Relaxed structures from a DFT study of CH3CCCCH2 adsorbed on Al/Rh-terminated RhAl(110)

They can include metastable forms and reference structures, such as a clean host or a free molecule. Learned potentials proposed many of the starting structures, and made any amorphous part.

A slab (Al32C5H5Rh32), relaxed in rev-vdW-DF2 with the first 32 atoms held:
74
Lattice="10.3569 0 0 -3.4523 9.7646 0 0 0 22.5" pbc="T T F"
Rh 0.863 1.221 6
Al 3.452 1.221 6
Rh 6.042 1.221 6
Al 8.631 1.221 6
Al 0 3.662 6
Rh 2.589 3.662 6
Al 5.178 3.662 6
Rh 7.768 3.662 6
Rh -0.863 6.103 6
Al 1.726 6.103 6
Rh 4.315 6.103 6
Al 6.905 6.103 6
Al -1.726 8.544 6
Rh 0.863 8.544 6
Al 3.452 8.544 6
Rh 6.042 8.544 6
Al 0 0 8.114
Rh 2.589 0 8.114
Al 5.178 0 8.114
Rh 7.768 0 8.114
Rh -0.863 2.441 8.114
Al 1.726 2.441 8.114
Rh 4.315 2.441 8.114
Al 6.905 2.441 8.114
Al -1.726 4.882 8.114
Rh 0.863 4.882 8.114
Al 3.452 4.882 8.114
Rh 6.042 4.882 8.114
Rh -2.589 7.324 8.114
Al 0 7.324 8.114
Rh 2.589 7.324 8.114
Al 5.179 7.324 8.114
Rh 0.903 1.192 10.22
Al 3.467 1.237 10.238
Rh 6.05 1.221 10.186
Al 8.642 1.228 10.241
Al -0.003 3.649 10.241
Rh 2.591 3.66 10.188
Al 5.184 3.675 10.243
Rh 7.766 3.663 10.187
Rh -0.861 6.095 10.186
Rh 4.288 6.122 10.212
Al 6.894 6.093 10.243
Al -1.737 8.525 10.238
Rh 6.043 8.543 10.189
Rh 0.835 8.563 10.206
Al 1.727 6.104 10.253
Al 3.452 8.543 10.253
Rh 7.8 0.011 12.247
Rh -0.856 2.436 12.25
Rh 4.332 2.458 12.238
Rh 0.863 4.848 12.247
Rh 7.757 7.302 12.238
Rh 6.038 4.885 12.258
Rh 2.586 7.325 12.317
Al 5.263 0.04 12.364
Al 10.349 0.009 12.438
Al 1.715 2.446 12.438
Al -0.011 7.23 12.366
Rh -0.851 9.757 12.352
Al 6.929 2.464 12.468
Al 3.46 4.884 12.452
Al 8.617 4.852 12.468
Al 5.179 7.315 12.453
C 1.438 8.136 13.948
C 0.308 8.938 13.856
C -0.714 9.663 14.443
C 1.952 7.778 15.323
H 2.023 6.685 15.425
H 2.97 8.177 15.454
C 2.19 0.289 15.592
H 1.301 0.921 15.633
H 1.306 8.175 16.122
H -0.824 9.745 16.547

A slab (Al32C5H5Rh32), relaxed in rev-vdW-DF2 with the first 32 atoms held:
74
Lattice="10.3569 0 0 -3.4523 9.7646 0 0 0 22.5" pbc="T T F"
Rh 0.863 1.221 6
Al 3.452 1.221 6
Rh 6.042 1.221 6
Al 8.631 1.221 6
Al 0 3.662 6
Rh 2.589 3.662 6
Al 5.178 3.662 6
Rh 7.768 3.662 6
Rh -0.863 6.103 6
Al 1.726 6.103 6
Rh 4.315 6.103 6
Al 6.905 6.103 6
Al -1.726 8.544 6
Rh 0.863 8.544 6
Al 3.452 8.544 6
Rh 6.042 8.544 6
Al 0 0 8.114
Rh 2.589 0 8.114
Al 5.178 0 8.114
Rh 7.768 0 8.114
Rh -0.863 2.441 8.114
Al 1.726 2.441 8.114
Rh 4.315 2.441 8.114
Al 6.905 2.441 8.114
Al -1.726 4.882 8.114
Rh 0.863 4.882 8.114
Al 3.452 4.882 8.114
Rh 6.042 4.882 8.114
Rh -2.589 7.324 8.114
Al 0 7.324 8.114
Rh 2.589 7.324 8.114
Al 5.179 7.324 8.114
Rh 0.892 1.196 10.208
Al 3.462 1.234 10.242
Rh 6.035 1.243 10.188
Al 8.648 1.233 10.226
Rh 2.612 3.65 10.209
Al -0.01 3.664 10.242
Rh 7.756 3.667 10.189
Rh -0.863 6.103 10.187
Rh 4.292 6.107 10.216
Al 6.898 6.094 10.25
Al -1.743 8.527 10.229
Al 3.466 8.525 10.245
Rh 6.05 8.536 10.183
Rh 0.833 8.552 10.204
Al 5.178 3.668 10.287
Al 1.724 6.104 10.251
Al 5.382 0.009 12.238
Rh 7.851 0.017 12.223
Rh 9.478 2.444 12.247
Rh 0.859 4.882 12.25
Rh -2.572 7.319 12.247
Rh 2.629 0.051 12.34
Rh 6.047 4.887 12.277
Rh 2.588 7.297 12.332
Rh 4.288 2.388 12.4
Al 1.635 2.479 12.374
Al 3.46 4.864 12.444
Al -0.005 7.291 12.426
Al 5.197 7.323 12.431
Al 0.029 0.014 12.455
Al 6.917 2.459 12.457
Al 8.633 4.87 12.463
C 0.559 9.283 13.805
C 1.616 8.385 13.939
C 3.437 0.747 14.105
C 3.764 1.95 14.715
H 3.008 2.721 14.878
H 3.404 8.464 15.164
C 2.322 8.312 15.278
H 4.613 1.98 15.407
H 2.177 7.307 15.705
H 1.921 9.051 15.992

A slab (Al32C5H5Rh32), relaxed in rev-vdW-DF2 with the first 32 atoms held:
74
Lattice="10.3569 0 0 -3.4523 9.7646 0 0 0 22.5" pbc="T T F"
Rh 0.863 1.221 6
Al 3.452 1.221 6
Rh 6.042 1.221 6
Al 8.631 1.221 6
Al 0 3.662 6
Rh 2.589 3.662 6
Al 5.178 3.662 6
Rh 7.768 3.662 6
Rh -0.863 6.103 6
Al 1.726 6.103 6
Rh 4.315 6.103 6
Al 6.905 6.103 6
Al -1.726 8.544 6
Rh 0.863 8.544 6
Al 3.452 8.544 6
Rh 6.042 8.544 6
Al 0 0 8.114
Rh 2.589 0 8.114
Al 5.178 0 8.114
Rh 7.768 0 8.114
Rh -0.863 2.441 8.114
Al 1.726 2.441 8.114
Rh 4.315 2.441 8.114
Al 6.905 2.441 8.114
Al -1.726 4.882 8.114
Rh 0.863 4.882 8.114
Al 3.452 4.882 8.114
Rh 6.042 4.882 8.114
Rh -2.589 7.324 8.114
Al 0 7.324 8.114
Rh 2.589 7.324 8.114
Al 5.179 7.324 8.114
Rh 0.843 1.239 10.203
Al 3.458 1.22 10.232
Rh 6.088 1.214 10.239
Rh 7.777 3.635 10.219
Rh 2.584 3.661 10.184
Al 5.176 3.661 10.24
Rh -0.852 6.098 10.171
Al 1.724 6.094 10.243
Rh 4.304 6.104 10.174
Al 6.909 6.106 10.218
Al -1.719 8.544 10.236
Rh 0.873 8.543 10.179
Al 3.446 8.535 10.243
Rh 6.021 8.556 10.192
Al 8.629 1.214 10.299
Al -0.001 3.658 10.262
Rh 4.304 2.432 12.236
Rh 6.04 4.926 12.221
Rh -2.568 7.314 12.233
Rh 2.58 7.303 12.243
Rh -0.833 9.757 12.243
Al -1.727 4.91 12.336
Rh 0.867 4.875 12.257
Al 5.173 0.009 12.376
Rh -0.782 2.389 12.388
Al 3.46 4.867 12.421
Al 0.006 7.32 12.431
Al 5.222 7.273 12.406
Rh 4.387 9.608 12.404
Al -3.355 9.717 12.391
Al 1.758 2.427 12.456
Al 6.795 2.582 12.582
C 8.06 2.128 14.103
C 7.879 0.773 14.39
C 9.165 2.887 14.553
C 4.104 9.331 14.595
H -1.311 3.967 14.689
H -0.446 2.437 15.216
H 2.741 7.801 15.192
H 4.44 7.443 15.531
C 3.694 8.255 15.51
H 3.58 8.651 16.532

A slab (Al32C5H5Rh32), relaxed in rev-vdW-DF2 with the first 32 atoms held:
74
Lattice="10.3569 0 0 -3.4523 9.7646 0 0 0 22.5" pbc="T T F"
Rh 0.863 1.221 6
Al 3.452 1.221 6
Rh 6.042 1.221 6
Al 8.631 1.221 6
Al 0 3.662 6
Rh 2.589 3.662 6
Al 5.178 3.662 6
Rh 7.768 3.662 6
Rh -0.863 6.103 6
Al 1.726 6.103 6
Rh 4.315 6.103 6
Al 6.905 6.103 6
Al -1.726 8.544 6
Rh 0.863 8.544 6
Al 3.452 8.544 6
Rh 6.042 8.544 6
Al 0 0 8.114
Rh 2.589 0 8.114
Al 5.178 0 8.114
Rh 7.768 0 8.114
Rh -0.863 2.441 8.114
Al 1.726 2.441 8.114
Rh 4.315 2.441 8.114
Al 6.905 2.441 8.114
Al -1.726 4.882 8.114
Rh 0.863 4.882 8.114
Al 3.452 4.882 8.114
Rh 6.042 4.882 8.114
Rh -2.589 7.324 8.114
Al 0 7.324 8.114
Rh 2.589 7.324 8.114
Al 5.179 7.324 8.114
Rh 0.868 1.214 10.182
Al 3.458 1.224 10.249
Rh 6.038 1.222 10.186
Al 8.632 1.218 10.236
Al 0.002 3.66 10.242
Rh 2.596 3.657 10.181
Rh 7.749 3.667 10.195
Rh -0.889 6.126 10.213
Al 1.727 6.104 10.234
Rh 4.341 6.096 10.2
Rh 0.861 8.547 10.18
Al 3.449 8.548 10.235
Rh 6.061 8.518 10.216
Al -1.72 8.556 10.248
Al 5.177 3.649 10.255
Al 6.906 6.097 10.271
Rh 7.782 0.001 12.234
Rh -0.843 2.417 12.243
Rh 0.891 4.875 12.243
Rh 2.589 7.315 12.232
Rh -0.842 9.762 12.244
Rh 4.324 2.443 12.268
Al 0 0.005 12.438
Al 1.736 2.438 12.431
Al -1.647 4.821 12.409
Al 3.466 4.884 12.388
Rh 6.126 4.853 12.353
Rh -2.489 7.308 12.408
Al 5.098 7.353 12.443
Al 1.748 9.759 12.434
Al 6.923 2.419 12.462
Al 0.06 7.315 12.459
C 6.57 6.885 14.111
C 5.878 5.74 14.201
C 7.463 7.882 14.399
H -1.721 9.451 15.24
H 4.058 5.291 15.251
C 5.149 5.255 15.416
C -2.538 8.741 15.367
H 5.401 4.2 15.6
H 5.385 5.859 16.307
H -3.062 8.734 16.327

A slab (Al32C5H5Rh32), relaxed in rev-vdW-DF2 with the first 32 atoms held:
74
Lattice="10.3569 0 0 -3.4523 9.7646 0 0 0 22.5" pbc="T T F"
Rh 0.863 1.221 6
Al 3.452 1.221 6
Rh 6.042 1.221 6
Al 8.631 1.221 6
Al 0 3.662 6
Rh 2.589 3.662 6
Al 5.178 3.662 6
Rh 7.768 3.662 6
Rh -0.863 6.103 6
Al 1.726 6.103 6
Rh 4.315 6.103 6
Al 6.905 6.103 6
Al -1.726 8.544 6
Rh 0.863 8.544 6
Al 3.452 8.544 6
Rh 6.042 8.544 6
Al 0 0 8.114
Rh 2.589 0 8.114
Al 5.178 0 8.114
Rh 7.768 0 8.114
Rh -0.863 2.441 8.114
Al 1.726 2.441 8.114
Rh 4.315 2.441 8.114
Al 6.905 2.441 8.114
Al -1.726 4.882 8.114
Rh 0.863 4.882 8.114
Al 3.452 4.882 8.114
Rh 6.042 4.882 8.114
Rh -2.589 7.324 8.114
Al 0 7.324 8.114
Rh 2.589 7.324 8.114
Al 5.179 7.324 8.114
Rh 0.857 1.227 10.191
Rh 6.044 1.22 10.235
Al -0.002 3.664 10.246
Rh 2.592 3.653 10.189
Rh 7.766 3.653 10.19
Rh -0.857 6.101 10.183
Rh 4.292 6.111 10.193
Al 6.912 6.106 10.238
Al -1.725 8.543 10.234
Rh 0.877 8.537 10.183
Rh 6.046 8.556 10.181
Al 3.442 1.239 10.256
Al 8.633 1.212 10.261
Al 5.168 3.659 10.252
Al 1.72 6.096 10.258
Al 3.47 8.547 10.263
Rh 6.05 4.892 12.228
Rh -2.553 7.318 12.249
Rh -0.882 9.748 12.235
Al 5.087 0.018 12.299
Rh 9.485 2.445 12.256
Rh 4.263 2.548 12.341
Rh 0.857 4.889 12.258
Rh 4.393 9.647 12.336
Al 1.718 2.447 12.438
Al 6.925 2.426 12.422
Al -1.722 4.889 12.431
Al 3.423 4.928 12.439
Al 0.024 7.322 12.431
Al 5.26 7.283 12.409
Rh 2.648 7.354 12.35
Al -3.443 9.749 12.473
C 3.097 9.568 14.028
C 5.45 2.224 14.103
C 5.93 0.974 14.219
C 2.662 8.209 14.388
H 5.707 4.239 14.887
H 3.436 7.628 14.901
H 1.704 8.148 14.923
C 5.517 3.217 15.25
H 4.548 3.232 15.775
H 6.298 2.94 15.978
